Relaxed structures from a DFT study of C on O's site next to interstitial H in Al2O3 (R-3c)

They can include metastable forms and reference structures, such as a clean host or a free molecule. Learned potentials proposed many of the starting structures, and made any amorphous part.

A periodic cell (Al76CHO113, charge -1), relaxed in r2SCAN:
191
Lattice="4.7594 10.9914 -4.332 7.1392 -9.6175 -4.332 -11.8986 -1.3739 -4.332" pbc="T T T"
O -0.727 -1.475 -11.914
O 1.657 0.107 -11.898
O -0.932 1.385 -11.9
Al -0.001 0.008 -11.074
Al 0.004 -2.743 -10.591
Al -2.377 1.379 -10.587
Al 2.381 1.374 -10.584
O 3.109 -2.857 -9.751
O 3.305 -0.006 -9.752
O 5.495 1.259 -9.757
O -1.658 -5.37 -9.737
O -3.844 -4.1 -9.723
O 0.922 -4.12 -9.748
O -1.647 -2.849 -9.746
O -4.025 -1.26 -9.748
O 0.728 -1.263 -9.749
O 5.491 -1.265 -9.749
O -1.458 0.001 -9.747
O -4.024 1.265 -9.746
O 0.728 1.263 -9.745
O -1.654 2.863 -9.739
O 3.111 2.86 -9.749
O -3.836 4.125 -9.745
O 0.921 4.124 -9.74
O -1.654 5.39 -9.736
Al -4.774 -5.474 -8.881
Al -0.006 -5.498 -8.911
Al -2.379 -1.37 -8.904
Al 2.38 -1.374 -8.911
Al 7.143 -1.38 -8.902
Al -4.757 2.749 -8.904
Al -0.001 2.749 -8.898
Al 4.763 2.742 -8.918
Al -2.382 6.875 -8.904
Al -4.76 -8.226 -8.423
Al -2.383 -4.122 -8.418
Al 2.374 -4.123 -8.423
Al -4.758 0.002 -8.422
Al 0 0.001 -8.423
Al 4.766 -0.01 -8.432
Al 9.519 0.005 -8.424
Al -2.377 4.124 -8.415
Al 2.385 4.122 -8.421
Al -4.761 8.25 -8.427
O -0.919 -9.62 -7.57
O -3.11 -8.355 -7.561
O -5.504 -6.752 -7.552
O -0.727 -6.75 -7.568
O -3.304 -5.478 -7.552
O 1.456 -5.493 -7.579
O -5.499 -4.228 -7.572
O -0.729 -4.228 -7.58
O 4.011 -4.223 -7.575
O -3.106 -2.634 -7.575
O 1.646 -2.639 -7.585
O 6.41 -2.634 -7.579
O -5.666 -1.382 -7.586
O -0.921 -1.373 -7.582
O 3.84 -1.38 -7.588
O 8.597 -1.354 -7.574
O -3.108 -0.11 -7.583
O 1.661 -0.12 -7.603
O 6.411 -0.112 -7.584
O -5.479 1.487 -7.58
O -0.735 1.486 -7.591
O 4.045 1.473 -7.617
O 8.79 1.488 -7.581
O -3.295 2.749 -7.576
O 1.457 2.748 -7.597
O 6.227 2.742 -7.591
O -5.469 4.021 -7.587
O -0.729 4.01 -7.576
O 4.046 4.012 -7.604
O 8.784 4.014 -7.578
O -7.857 5.626 -7.579
O -3.108 5.61 -7.579
O 1.652 5.604 -7.58
O -5.675 6.875 -7.58
O -0.922 6.868 -7.579
O -3.108 8.133 -7.585
Al 2.394 1.376 -6.776
Al -7.146 -6.867 -6.731
Al -2.383 -6.865 -6.737
Al 2.375 -6.87 -6.742
Al -4.76 -2.747 -6.736
Al -0.003 -2.748 -6.739
Al 4.759 -2.746 -6.741
Al 9.526 -2.723 -6.735
Al -7.15 1.39 -6.745
Al -2.374 1.373 -6.738
Al 7.146 1.37 -6.74
Al -4.755 5.499 -6.74
Al 0.003 5.49 -6.727
Al 4.758 5.487 -6.737
Al -2.38 9.616 -6.743
Al 2.382 -9.621 -6.261
Al -0.003 -5.497 -6.258
Al 4.75 -5.484 -6.254
Al -7.142 -1.364 -6.267
Al -2.383 -1.378 -6.257
Al 2.374 -1.379 -6.264
Al 7.138 -1.373 -6.254
Al 4.782 2.746 -6.28
Al -9.59 2.782 -6.262
Al -4.757 2.75 -6.256
Al -2.375 6.867 -6.256
Al 7.137 6.87 -6.256
Al -4.764 -5.498 -6.244
Al 0.014 2.743 -6.239
Al 2.383 6.851 -6.242
O 0.91 1.313 -5.494
O 3.149 2.616 -5.51
O 3.11 -8.134 -5.417
O 0.925 -6.872 -5.42
O 5.663 -6.866 -5.416
O -1.651 -5.605 -5.411
O 3.104 -5.605 -5.413
O -8.791 -4.008 -5.416
O -4.036 -4.009 -5.407
O 0.726 -4.016 -5.414
O 5.474 -3.999 -5.404
O -1.464 -2.755 -5.416
O -6.222 -2.744 -5.416
O 3.293 -2.746 -5.413
O -8.797 -1.474 -5.42
O -4.032 -1.488 -5.414
O 0.72 -1.499 -5.424
O 5.486 -1.481 -5.416
O -6.405 0.11 -5.418
O -1.661 0.102 -5.421
O 3.12 0.094 -5.435
O -8.565 1.398 -5.355
O -3.839 1.371 -5.415
O 5.696 1.371 -5.427
O -6.391 2.643 -5.402
O -1.646 2.632 -5.407
O -4.027 4.236 -5.414
O 0.733 4.241 -5.419
O 5.509 4.233 -5.434
O -1.461 5.498 -5.414
O 3.31 5.479 -5.413
O 0.727 6.764 -5.419
O 5.491 6.762 -5.414
O 3.106 8.347 -5.41
O 0.918 9.614 -5.416
O 7.836 -5.567 -5.325
Al 4.761 -8.243 -4.572
Al -2.383 -4.124 -4.565
Al 2.374 -4.122 -4.571
Al -9.526 0.01 -4.555
Al -4.767 -0.004 -4.577
Al -0.011 -0.008 -4.573
Al 4.767 0.006 -4.576
Al -2.377 4.127 -4.568
Al 4.759 8.247 -4.572
Al 2.417 4.047 -4.535
Al 2.365 1.342 -4.168
Al 2.381 -6.869 -4.093
Al -4.761 -2.752 -4.087
Al -0.004 -2.755 -4.089
Al 4.75 -2.744 -4.09
Al -7.142 1.378 -4.089
Al -2.398 1.364 -4.09
Al 0.024 5.484 -4.077
Al 4.77 5.509 -4.092
O 1.651 -5.386 -3.251
O -5.493 -1.269 -3.252
O 1.44 -0.054 -3.276
O -3.316 -0.012 -3.25
O 4.067 1.246 -3.272
O -3.122 2.858 -3.252
O -0.922 -4.128 -3.246
O 3.833 -4.12 -3.245
O -3.111 -2.865 -3.247
O 1.648 -2.87 -3.248
O -0.743 -1.288 -3.249
O 4.028 -1.266 -3.248
O -0.789 1.21 -3.235
O -5.491 1.26 -3.248
C 1.65 2.82 -3.217
O -0.969 4.151 -3.24
O 3.92 4.166 -3.242
O 1.65 5.471 -3.24
H 2.191 2.219 -2.503
Al -2.383 -1.383 -2.407
Al 2.373 -1.376 -2.415
Al -0.054 2.737 -2.432
Al -0.002 0.002 -1.924
O 0.92 -1.378 -1.082
O -1.659 -0.121 -1.077
O 0.694 1.451 -1.011
